Relaxed structures: amorphous Si46Mg22Al17Zr15 oxide

A learned potential made each cell by melting and quenching, and DFT then relaxed it at 0 K.

A cell of the glass, with its volume free (Al6Mg8O63Si17Zr6), relaxed in r2SCAN+rVV10:
100
Lattice="10.9354 0 0 0 10.9354 0 0 0 10.9354" pbc="T T T"
O 3.286 2.07 0.233
O 7.382 9.519 0.38
Si 7.063 4.474 0.497
Mg 7.698 7.591 0.677
O 0.386 2.927 0.829
O 6.569 5.963 0.756
Mg 4.627 6.394 1.136
O 7.376 1.062 1.164
Mg 9.421 2.006 1.223
O 3.752 4.566 1.244
O 5.253 10.53 1.549
Zr 1.699 1.24 1.571
O 7.895 3.583 1.572
Si 6.865 10.479 1.568
O 2.641 10.452 1.696
O 4.135 8.109 1.758
Si 4.003 9.649 2.074
O 10.798 0.8 2.334
Al 7.145 2.243 2.547
O 8.031 7.515 2.511
Zr 4.059 3.575 2.912
O 5.77 4.731 3.042
O 7.443 10.216 3.049
O 2.523 2.188 3.084
O 8.669 1.799 3.294
O 5.561 1.966 3.291
Si 10.149 1.352 3.742
O 4.16 9.92 3.765
Si 7.437 7.57 3.933
O 0.087 2.577 4.216
O 2.978 4.588 4.252
O 5.978 8.131 4.31
Si 6.409 4.88 4.496
Al 8.29 10.398 4.54
O 7.491 6.113 4.717
O 9.966 0.09 4.785
O 7.156 3.486 4.91
O 3.532 7.494 4.932
O 8.464 8.57 4.902
Si 4.547 8.695 4.851
Zr 5.143 0.635 5.009
Zr 1.831 2.97 5.113
O 3.723 1.965 5.465
O 7.07 0.124 5.571
O 5.293 5.181 5.595
O 9.379 4.246 5.837
O 10.115 6.758 5.916
Zr 3.244 5.824 6.062
O 4.756 9.696 6.121
Si 8.111 3.367 6.262
O 0.892 4.673 6.315
Si 9.101 7.933 6.292
Mg 0.505 0.074 6.365
Si 10.361 5.28 6.549
O 1.187 1.866 6.59
O 8.442 1.884 6.684
O 1.832 9.684 6.842
O 3.097 3.927 6.868
O 9.922 9.183 6.916
O 5.447 1.304 7.016
Mg 6.48 5.962 6.997
O 1.967 6.939 7.179
Al 4.189 2.573 7.258
O 7.858 7.516 7.262
Al 7.157 0.809 7.375
O 7.335 4.19 7.466
O 4.676 6.45 7.554
Si 1.984 8.425 7.801
Mg 1.492 3.361 7.9
O 9.889 5.403 8.124
Mg 4.932 9.923 8.157
O 6.969 10.146 8.233
O 10.728 0.145 8.305
O 5.058 3.592 8.52
Si 10.373 9.46 8.486
O 3.009 2.163 8.645
O 3.414 8.428 8.687
Al 7.558 8.498 8.804
O 0.7 8.552 8.885
O 7.289 1.674 8.993
Al 6.748 3.311 9.012
Si 4.495 7.21 8.966
O 0.018 2.766 9.192
O 5.894 7.993 9.235
O 9.068 9.363 9.368
Si 10.894 1.156 9.58
Si 9.179 5.581 9.565
O 4.07 10.865 9.578
Si 3.06 1.068 9.849
O 1.834 4.342 9.81
O 8.461 6.987 9.846
O 7.983 4.449 9.965
Mg 7.913 0.141 10.055
O 4.142 6.115 10.109
O 1.428 0.714 10.231
Zr 3.856 3.973 10.176
Si 0.44 3.862 10.459
O 9.691 0.922 10.576
O 10.337 5.099 10.611
O 5.902 3.539 10.791

A cell of the glass, with its volume free (Al6Mg8O61Si17Zr5), relaxed in r2SCAN+rVV10:
97
Lattice="10.6612 0 0 0 10.6612 0 0 0 10.6612" pbc="T T T"
O 4.192 1.067 0.037
O 7.882 4.43 0.04
O 2.625 4.966 0.139
Si 2.581 8.641 0.09
Mg 6.041 8.416 0.205
O 4.157 8.861 0.246
Al 6.104 5.258 0.419
O 7.042 6.751 0.521
O 1.71 2.09 0.58
O 9.825 10.498 0.562
O 7.732 1.746 0.683
O 2.158 10.191 0.667
Zr 8.947 6.056 0.809
O 9.257 8.109 0.759
O 5.705 3.709 1.111
O 2.183 7.45 1.159
Si 2.957 6.015 1.337
Mg 0.355 0.995 1.424
O 4.636 6.155 1.417
O 0.12 4.52 1.632
Mg 4.186 10.492 1.65
O 5.863 9.732 2.094
Si 8.241 1.613 2.231
Mg 9.893 9.263 2.269
O 9.728 2.197 2.358
O 4.519 2.037 2.585
Si 5.728 3.187 2.612
O 8.277 0.005 2.713
O 8.559 5.699 2.686
O 2.769 5.583 2.899
O 0.642 10.385 2.87
O 7.098 2.399 3.072
Al 4.512 5.824 3.231
Si 6.966 9.792 3.222
Zr 0.209 3.681 3.54
O 3.072 0.32 3.64
O 1.996 2.718 3.584
O 5.428 4.417 3.62
Si 3.396 1.949 3.747
O 10.113 7.903 3.704
O 7.453 8.316 3.691
Al 8.626 6.962 3.819
Si 1.631 10.281 4.091
O 4.826 7.267 4.165
O 2.15 8.769 4.462
O 0.125 5.325 4.614
O 6.552 10.544 4.604
O 4.291 2.32 5.038
O 10.071 2.427 4.969
Zr 0.666 7.149 5.135
Al 3.635 8.08 5.139
Mg 6.347 7.677 5.34
O 0.92 0.231 5.395
O 8.149 6.572 5.441
O 2.691 6.738 5.715
Si 10.342 1.17 5.899
O 9.016 0.114 6
Si 7.353 0.267 5.964
O 2.859 4.212 6.155
O 4.667 8.804 6.334
Si 3.758 2.883 6.44
O 6.94 1.678 6.463
O 10.624 8.167 6.652
O 2.724 1.731 6.866
Si 2.515 5.605 6.872
Si 7.802 5.909 6.919
O 6.206 6.395 6.884
O 7.043 9.487 6.853
O 7.752 4.331 7.125
Mg 8.894 8.843 7.216
O 0.992 5.867 7.304
O 0.125 1.636 7.4
Al 6.68 3.02 7.507
O 4.884 3.261 7.547
Si 5.482 9.349 7.664
O 8.693 6.806 7.93
Si 1.607 1.863 8.017
O 3.544 5.908 8.055
O 5.241 0.097 8.277
Al 5.204 6.455 8.313
Zr 0.163 7.278 8.598
O 5.537 8.121 8.737
O 1.924 3.293 8.778
O 1.961 0.672 9.046
O 9.638 9.029 8.984
O 7.132 2.406 9.096
Mg 3.76 4.226 9.268
O 1.782 8.216 9.406
O 5.448 5.216 9.484
Mg 6.109 0.783 9.876
O 9.78 2.839 9.97
O 10.492 5.794 9.969
Si 8.191 2.897 10.236
O 7.375 9.781 10.245
Si 8.958 9.438 10.405
Si 2.604 0.932 10.497
Zr 0.735 3.966 10.491

A cell of the glass, with its volume free (Al6Mg8O63Si17Zr6), relaxed in r2SCAN+rVV10:
100
Lattice="10.7301 0 0 0 10.7301 0 0 0 10.7301" pbc="T T T"
O 9.542 3.751 0.178
O 3.295 5.497 0.268
Si 8.866 0.148 0.475
O 7.144 3.25 0.935
O 1.186 0.959 1.004
O 7.582 10.037 1.012
Al 5.586 2.48 1.174
O 10.426 6.244 1.19
Si 6.317 8.99 1.307
Zr 1.794 5.491 1.483
O 6.784 7.485 1.526
Zr 0.023 2.47 1.591
Mg 0.377 8.101 1.633
O 3.72 7.892 1.768
O 9.306 0.847 1.878
O 4.422 3.524 1.916
O 1.493 3.677 1.884
O 3.385 10.687 2.015
Si 1.792 0.216 2.315
O 5.784 1.281 2.496
O 5.719 9.596 2.723
O 0.857 9.661 2.657
O 1.507 7.061 2.834
Si 4.7 0.148 2.968
Mg 7.652 0.432 3.04
Al 6.94 6.531 2.967
O 3.384 5.604 3.142
Si 3.115 7.303 3.103
Si 4.528 4.414 3.225
O 10.079 3.108 3.323
O 5.951 5.16 3.399
O 8.622 6.223 3.352
O 1.629 1.21 3.599
O 8.478 9.319 3.767
O 7.751 2.225 4.067
Mg 10.37 9.826 4.135
O 4.222 0.403 4.478
Si 9.311 2.347 4.499
O 6.529 7.514 4.451
O 3.471 8.008 4.496
O 4.442 3.454 4.601
O 9.723 0.8 4.756
Si 8.909 5.861 4.883
Si 7.702 8.526 4.928
Zr 2.558 1.674 5.387
Zr 6.351 2.966 5.374
O 10.381 5.545 5.371
O 1.89 3.616 5.549
O 7.721 4.947 5.509
O 8.678 7.407 5.76
O 9.629 2.976 5.942
Mg 6.108 6.069 5.897
O 7.17 9.63 6
O 0.138 9.664 6
Al 0.286 4.076 6.089
O 4.167 6.027 6.081
Si 3.657 7.559 6.085
O 6.123 1.346 6.189
Mg 4.934 10.438 6.277
Al 10.204 0.553 6.478
Mg 3.593 4.228 6.574
O 2.882 10.578 6.616
O 4.889 8.434 6.704
O 0.953 1.439 6.815
O 2.258 7.811 6.836
Al 1.585 9.386 6.913
O 5.747 4.104 7.039
O 3.508 2.269 7.189
O 8.839 0.292 7.548
Si 7.558 10.088 7.547
O 0.349 4.545 7.77
O 6.9 6.19 7.909
Zr 8.963 7.007 7.928
O 7.801 8.6 8.271
O 6.128 10.407 8.28
Zr 2.413 1.139 8.422
Si 6.444 4.657 8.397
O 2.903 4.943 8.479
Mg 5.753 8.051 8.454
O 1.055 10.115 8.533
O 10.468 7.988 8.65
Si 1.442 4.263 8.889
O 7.594 3.658 8.994
O 4.183 7.266 9.302
O 1.626 2.75 9.392
O 3.518 10.495 9.44
O 5.323 4.855 9.531
Si 3.939 5.706 9.571
O 8.964 5.953 9.623
Si 0.368 9.128 9.624
Al 5.199 0.092 9.754
O 8.559 1.429 10.219
O 0.847 5.132 10.162
O 5.393 1.617 10.439
Si 8.066 2.995 10.406
O 9.892 9.825 10.519
Si 10.012 5.36 10.646
O 1.393 8.495 10.696
Mg 3.43 8.641 10.673
O 5.431 9.28 10.7

A cell of the glass, with its volume free (Al6Mg8O61Si17Zr5), relaxed in r2SCAN+rVV10:
97
Lattice="10.8577 0 0 0 10.8577 0 0 0 10.8577" pbc="T T T"
O 1.341 5.18 0.004
O 6.844 10.557 0.088
Zr 10.134 4.942 0.202
O 6.651 5.636 0.414
O 4.266 1.453 0.521
O 4.223 4.614 0.574
O 3.131 7.343 0.617
Zr 9.985 8.798 0.557
O 9.98 6.838 0.72
Al 8.316 0.312 0.777
O 0.874 9.531 1.142
Si 1.335 0.198 1.414
Mg 2.642 5.464 1.419
Si 5.476 5.201 1.467
O 8.332 1.625 1.93
O 9.406 4.424 1.985
O 8.84 9.849 1.958
Si 3.977 1.144 2.082
O 0.252 1.078 2.21
O 2.814 10.853 2.169
O 4.9 6.367 2.492
Mg 3.398 7.817 2.543
O 5.464 0.799 2.595
O 6.083 4.167 2.567
O 1.665 6.882 2.639
Mg 6.705 2.401 2.651
O 3.401 2.458 2.795
Al 9.695 1.603 3.09
O 2.1 4.576 3.244
Si 9.249 4.645 3.554
Si 8.612 9.651 3.578
O 6.993 9.454 3.694
Si 1.243 5.892 3.788
Si 2.592 3.171 4.003
O 9.45 3.089 4.12
Mg 6.055 5.513 4.089
O 10.552 5.506 4.069
O 9.468 8.472 4.141
O 8.059 5.537 4.219
O 9.075 0.3 4.286
O 3.283 8.478 4.353
Zr 5.915 0.066 4.477
O 1.306 2.449 4.53
O 6.589 1.966 4.593
O 4.022 0.112 4.859
O 3.731 3.641 5.065
Si 2.998 9.793 5.214
O 1.648 6.325 5.312
Mg 8.912 7.074 5.255
O 1.517 10.446 5.309
O 4.658 6.057 5.621
Mg 10.758 3.064 5.684
O 6.174 4.12 5.934
Si 4.576 4.534 6.131
Mg 3.238 7.278 6.104
O 7.185 10.582 6.078
Al 8.891 0.695 6.181
Si 6.602 2.539 6.158
O 10.591 1.249 6.423
Si 1.234 0.641 6.536
O 8.107 2.22 6.634
Si 0.718 5.936 6.692
O 10.196 6.81 6.695
O 3.372 9.216 6.737
O 0.51 4.396 6.809
O 7.913 8.024 6.85
O 2.409 1.67 6.856
O 5.369 1.859 6.959
Si 7.586 9.552 7.259
O 9.032 10.296 7.548
O 3.99 4.135 7.578
Al 3.805 2.256 7.693
O 1.816 6.663 7.684
O 1.228 10.518 7.898
Al 2.86 9.918 8.268
O 6.484 9.649 8.433
Zr 9.098 7.191 8.501
O 7.638 5.966 8.822
O 3.662 0.484 8.933
Mg 10.44 10.369 8.887
O 10.494 5.873 9.144
O 3.918 6.221 9.337
O 3.296 2.852 9.424
O 5.952 3.965 9.387
O 2.944 8.576 9.361
Al 4.276 4.445 9.539
O 10.788 8.419 9.451
Zr 1.392 6.854 9.645
Si 7.185 4.834 9.91
O 8.163 8.445 10.011
Si 6.735 9.266 10.009
Si 3.194 1.418 10.195
O 8.552 4.027 10.242
Si 4.039 7.621 10.162
O 5.451 8.333 10.413
O 9.63 10.764 10.563
O 1.758 0.958 10.834

A cell of the glass, with its volume free (Al6Mg8O61Si16Zr6), relaxed in r2SCAN+rVV10:
97
Lattice="10.7189 0 0 0 10.7189 0 0 0 10.7189" pbc="T T T"
Zr 0.851 7.781 0.061
O 9.697 7 0.162
O 1.221 1.272 0.286
O 7.28 6.001 0.297
O 8.822 0.58 0.396
Si 7.784 9.986 0.351
O 2.176 3.777 0.549
Al 10.617 0.134 0.64
O 2.508 6.469 0.67
Zr 6.089 4.334 0.827
O 2.312 9.413 0.939
Al 8.236 7.208 1.122
Si 1.459 2.566 1.294
O 5.446 2.636 1.642
O 8.013 3.674 1.573
O 7.87 8.912 1.574
O 10.678 3.021 1.735
O 4.681 5.404 1.66
Si 3.47 6.393 1.984
Zr 9.037 1.944 2.079
O 0.477 7.905 2.17
Si 3.256 9.313 2.232
O 3.996 7.885 2.256
O 4.32 10.513 2.323
O 10.416 0.379 2.363
O 2.314 2.004 2.586
O 9.045 6.276 2.622
O 7.602 0.693 2.777
Zr 4.423 1.702 2.976
Al 8.432 4.62 2.992
O 2.587 5.906 3.247
Si 10.236 7.259 3.25
O 6.545 7.461 3.334
O 6.895 4.866 3.744
O 2.303 9.382 3.669
Mg 0.337 9.901 3.692
O 9.49 8.558 3.948
O 9.07 3.271 3.991
Al 7.717 8.467 4.163
Si 7.13 0.684 4.281
O 3.826 3.165 4.39
O 0.234 6.427 4.436
O 5.917 1.686 4.497
Si 1.674 5.577 4.525
Si 6.588 6.289 4.456
O 1.185 4.065 4.558
O 3.483 0.603 4.824
Zr 2.103 2.308 4.831
O 7.065 9.906 4.938
O 4.311 8.546 5.039
Si 3.252 9.752 5.024
O 8.317 1.221 5.337
O 7.857 6.974 5.308
O 0.6 0.122 5.398
Mg 5.478 3.664 5.402
O 5.305 5.91 5.368
Si 8.674 2.826 5.533
O 2.487 6.168 5.827
Al 4.076 7.024 5.902
O 7.412 3.565 6.156
Mg 9.54 6.788 6.413
O 9.874 2.761 6.615
O 2.692 9.616 6.609
O 2.137 2.576 6.739
Mg 7.593 0.031 6.768
O 0.377 7.973 6.83
O 10.528 5.25 7.127
Zr 0.511 9.9 7.114
O 5.02 3.542 7.285
O 9.119 9.759 7.466
Mg 1.403 6.408 7.562
O 4.107 7.568 7.566
Si 10.123 3.859 7.831
Si 3.426 8.942 7.975
O 6.696 9.3 7.989
O 6.559 1.093 8.117
Mg 6.884 3.17 8.07
O 8.487 7.161 8.073
Si 1.834 2.2 8.257
Si 8.215 8.696 8.35
O 1.368 0.653 8.383
O 0.637 3.232 8.735
Si 4.264 3.658 8.681
O 8.75 4.032 8.712
O 4.35 10.126 8.699
O 3.326 4.95 8.915
O 2.159 8.763 8.94
Si 5.938 10.516 8.876
O 3.271 2.365 9.042
O 0.983 6.177 9.456
Mg 8.764 5.852 9.55
O 5.609 3.698 9.685
O 8.33 9.011 9.903
Mg 2.159 10.491 10.012
Al 2.187 5.146 10.221
O 0.168 9.6 10.244
O 6.335 10.477 10.466

A cell of the glass, with its volume free (Al8Mg8O64Si17Zr5), relaxed in r2SCAN+rVV10:
102
Lattice="10.8484 0 0 0 10.8484 0 0 0 10.8484" pbc="T T T"
O 8.296 1.872 0.037
Zr 8.78 3.824 0.016
O 4.008 0.776 0.163
Zr 6.805 6.77 0.238
O 0.67 6.382 0.371
O 4.868 6.741 0.449
O 7 4.845 1.011
O 3.448 4.522 1.053
O 5.337 9.625 1.369
O 8.643 10.409 1.377
O 1.626 2.295 1.454
Zr 3.792 2.487 1.51
O 10.532 4.22 1.636
Al 10.357 10.568 1.561
Al 8.341 1.323 1.828
Si 0.364 5.691 1.804
O 6.96 7.66 2.046
O 10.14 1.389 2.172
O 8.193 3.103 2.23
Mg 4.852 7.816 2.157
O 0.584 9.425 2.201
Mg 7.115 9.635 2.268
O 5.588 3.034 2.443
Si 6.856 4.029 2.404
O 10.148 6.648 2.549
Al 0.264 2.791 2.577
Si 3.202 5.005 2.611
O 1.702 5.626 2.699
O 4.13 1.006 2.987
O 7.246 0.63 3.157
O 4.265 6.104 3.214
O 3.253 3.554 3.362
O 6.828 5.074 3.637
O 2.795 9.537 3.553
Mg 7.761 6.845 3.696
Si 1.178 9.42 3.684
Si 3.987 10.558 3.934
Si 10.268 7.276 4.065
O 9.071 8.362 4.062
O 5.203 9.491 4.118
O 0.076 3.086 4.283
O 0.877 7.926 4.342
Mg 4.756 2.513 4.397
O 0.512 10.554 4.577
Al 5.347 5.754 4.665
Si 7.552 0.62 4.754
O 9.702 6.028 4.933
O 6.327 7.204 4.979
O 9.074 0.936 5.099
Mg 9.462 9.803 5.343
O 3.773 0.526 5.363
O 7.39 9.981 5.44
Mg 0.126 1.374 5.484
O 6.517 1.681 5.461
O 5.159 4.135 5.494
Al 6.075 8.829 5.557
Zr 9.842 4.123 5.691
O 4.001 6.119 6.014
O 7.998 3.674 6.269
O 10.435 9.089 6.74
O 2.425 9.608 6.733
Si 2.949 0.356 6.776
O 1.65 1.301 6.81
Si 7.156 2.415 6.845
Si 4.214 4.667 6.751
O 10.481 2.681 6.938
O 2.977 3.659 6.93
Mg 3.457 7.743 6.86
O 0.397 5.01 6.978
O 5.247 8.747 7.114
O 1.561 7.403 7.289
Si 1 8.974 7.357
O 5.79 2.785 7.641
O 7.89 1.476 7.891
Zr 1.274 3.196 7.916
O 3.934 0.694 7.977
Si 0.931 6.098 8.043
O 4.882 4.946 8.288
O 3.905 7.287 8.697
Si 5.153 8.301 8.744
O 10.527 6.743 8.821
O 1.927 5.199 8.938
O 0.979 9.555 8.874
Si 5.781 3.727 8.954
O 9.204 10.482 9.12
O 6.571 7.779 9.338
Al 3.792 1.586 9.42
Al 7.94 0.757 9.477
O 2.118 2.132 9.547
O 7.255 4.134 9.453
O 4.535 9.486 9.667
Si 10.518 9.915 9.751
O 4.778 2.971 10.013
O 10.552 3.129 9.97
Mg 3.57 5.843 10.005
O 6.457 0.229 10.21
Si 10.248 6.993 10.383
O 10.147 8.586 10.645
Al 0.816 1.956 10.723
O 0.245 0.226 10.819
O 8.938 6.12 10.76
Si 5.149 10.405 10.829
